Computed properties of Cu4CdHgBr8 (Amm2)

This crystal was derived from Ag2HgBr4 (I-42m; itself a constructed crystal) by replacing 50% of the Hg by Cd in an ordered pattern, then replacing Ag by Cu.

We optimised the atoms and lattice with plane-wave r2SCAN in VASP, keeping the symmetry. We then ran the hybrid HSE06 (Quantum ESPRESSO) on the result.

Computing times, on virtual CPUs of a shared Intel Xeon server
Method | k-points | One run
r2SCAN (VASP) | 4×4×3 | not given
revTPSS (VASP) | 4×4×3 | not given
ωB97X (VASP) | 2×2×2 | not given
HSE06 (Quantum ESPRESSO) | 2×2×2 | 13 min on 16 CPUs
One run is the wall time to compute the 14-atom cell from scratch, at fixed geometry with those k-points, plus any analysis of its bands, orbitals and charges, which differs between methods.

Spin-orbit coupling is left out of the properties listed below, though the crystal holds Hg. The formation energy's elemental references include the Br2 molecule. Optical values are for the mean permittivity over polarisations, from direct transitions, broadened by 0.1 eV or more, and lack excitons, local fields and phonons. They have a k-mesh of their own, which can leave them a few per cent off. For HSE06 they come from the transitions of r2SCAN, all moved by the difference between the direct gaps, which can jump by a few tenths of an eV where that gap changes its k-point or its bands. The onset of absorption is not the band gap. In tests on known crystals, it was typically 23% too low in PBEsol and 8% too low in r2SCAN, but 9% too high with the hybrid HSE06.

The crystal is orthorhombic (Amm2). Its primitive cell in POSCAR format:
Cu4CdHgBr8
1.0
-2.8386 2.8386 -5.9385
2.8386 -2.8386 -5.9385
-5.6733 -5.6733 0
Br Cu Cd Hg
8 4 1 1
Direct
0.3955 0.8638 0
0.9045 0.365 0.5
0.867 0.867 0.7356
0.3683 0.3683 0.2286
0.8638 0.3955 0
0.365 0.9045 0.5
0.3683 0.3683 0.7714
0.867 0.867 0.2644
0.496 0.0044 0.751
0.0044 0.496 0.249
0.0044 0.496 0.751
0.496 0.0044 0.249
0.9988 0.9988 0
0.5011 0.5011 0.5

Property | Method and value
Band gap (eV) | r2SCAN gives 0.48, HSE06 gives 1.60
Formation energy (eV/atom) | r2SCAN gives −0.634
Volume per atom (Å³) | r2SCAN gives 27.32
Onset of strong absorption (10 per μm), in eV | HSE06 gives 2.43

In r2SCAN the gap is direct; the valence edge is mainly Cu d and Br p; the conduction edge is mainly Hg s and Br p. ωB97X typically makes a semiconductor's gap 4.2 eV too wide. The hybrid ωB97X in the program VASP disagrees on the band gap, giving 6.29 eV. The tight-binding model GFN1-xTB disagrees on the band gap, giving 2.68 eV. The machine-learned potential PET-MAD-S 1.6 has no result, as it relaxes the parent to another structure.

At 0 K, PBEsol in the program VASP finds no imaginary vibration at the zone centre.